Relaxed point defects in EuB2O4 (Pccn)

Each is one defect in a periodic cell, named by the atoms that it adds and removes. Nearby atoms may have rearranged, and its site needn't be the most stable one. Unless it was free, the lattice is the bulk crystal's, which may come from another functional.

One B vacancy (B31Eu16O64, net moment 109 μB), relaxed in r2SCAN:
111
Lattice="-8.7751 0 5.0777 -17.5503 0 0 0 -14.3255 0" pbc="T T T"
O -11.339 -0.177 0.337
O -16.623 -1.541 0.547
B -18 -12.348 0.608
Eu -5.397 -12.342 0.631
O -16.773 -11.704 0.623
O -7.912 -11.727 0.592
O -13.989 -9.713 0.648
Eu -7.827 -9.266 0.639
Eu -16.581 -9.227 0.625
O -10.867 -7.065 0.624
O -2.1 -7.069 0.636
B -15.358 -6.412 0.646
B -6.579 -6.427 0.64
O -14.135 -5.601 0.556
O -5.347 -5.624 0.552
O -7.85 -1.579 0.563
B -15.383 -0.759 0.638
B -6.614 -0.801 0.648
O -2.418 -14.28 0.731
B -8.995 -12.637 0.677
O -5.194 -9.746 0.667
B -12.781 -9.064 0.654
B -4.002 -9.079 0.65
O -16.555 -5.531 0.725
O -7.765 -5.546 0.72
O -14.211 -1.669 0.727
O -5.44 -1.719 0.72
Eu -13.918 -12.305 0.777
O -9.205 -13.33 1.788
O -18.607 -12.611 1.808
O -3.392 -8.719 1.826
O -12.22 -8.628 1.824
O -15.408 -14.273 1.918
O -6.564 -14.31 1.914
B -19.848 -13.454 1.907
B -19.715 -7.886 1.902
B -10.957 -7.868 1.903
O -15.322 -7.227 1.911
O -6.54 -7.238 1.913
B -17.163 -5.172 1.902
B -8.392 -5.198 1.896
Eu -12.161 -5.098 1.909
Eu -3.391 -5.146 1.901
O -9.61 -4.605 1.892
O -18.355 -4.5 1.897
O -3.609 -2.667 1.9
O -12.376 -2.628 1.892
B -4.841 -2.056 1.901
B -13.59 -1.997 1.902
Eu -18.588 -1.894 1.903
Eu -9.963 -1.195 1.876
O -3.461 -12.544 1.998
O -18.525 -8.733 1.985
O -9.785 -8.747 1.988
O -12.133 -11.722 2.099
O -19.745 -14.288 3.09
O -16.6 -5.559 3.094
O -7.795 -5.546 3.09
O -14.173 -1.66 3.095
O -5.428 -1.729 3.095
Eu -16.611 -12.31 3.165
Eu -7.749 -12.347 3.228
B -21.544 -12.21 3.208
B -12.741 -11.992 3.23
O -16.767 -9.777 3.173
O -8.02 -9.794 3.178
Eu -22.931 -9.169 3.187
Eu -14.15 -9.216 3.175
B -17.959 -9.106 3.176
B -9.219 -9.128 3.177
O -19.813 -7.074 3.172
O -11.028 -7.058 3.181
B -15.409 -6.419 3.181
B -6.626 -6.415 3.178
B -15.336 -0.773 3.188
B -6.565 -0.791 3.182
O -14.152 -11.668 3.34
O -22.791 -11.622 3.252
O -22.927 -5.609 3.26
O -14.178 -5.583 3.259
O -16.59 -1.57 3.266
O -7.842 -1.536 3.257
O -11.159 -0.217 3.49
O -20.871 -12.52 4.343
O -23.994 -14.293 4.446
B -19.78 -13.58 4.427
O -12.219 -12.585 4.378
O -9.804 -8.758 4.36
O -18.55 -8.741 4.355
B -19.761 -7.885 4.445
B -10.997 -7.877 4.441
O -15.473 -7.236 4.447
B -22.333 -5.245 4.442
B -13.566 -5.24 4.436
Eu -9.748 -5.055 4.418
O -21.134 -4.587 4.438
O -12.367 -4.578 4.43
O -18.408 -2.573 4.403
Eu -20.992 -2.026 4.421
B -8.432 -1.916 4.43
O -15.249 -14.307 4.464
B -11.086 -13.565 4.468
O -9.774 -12.779 4.513
O -20.965 -8.724 4.537
O -12.221 -8.688 4.536
O -24.253 -7.224 4.453
Eu -18.528 -5.059 4.473
O -9.619 -2.591 4.472
Eu -12.198 -2.006 4.465
B -17.199 -1.934 4.451
O -18.482 -12.844 4.583
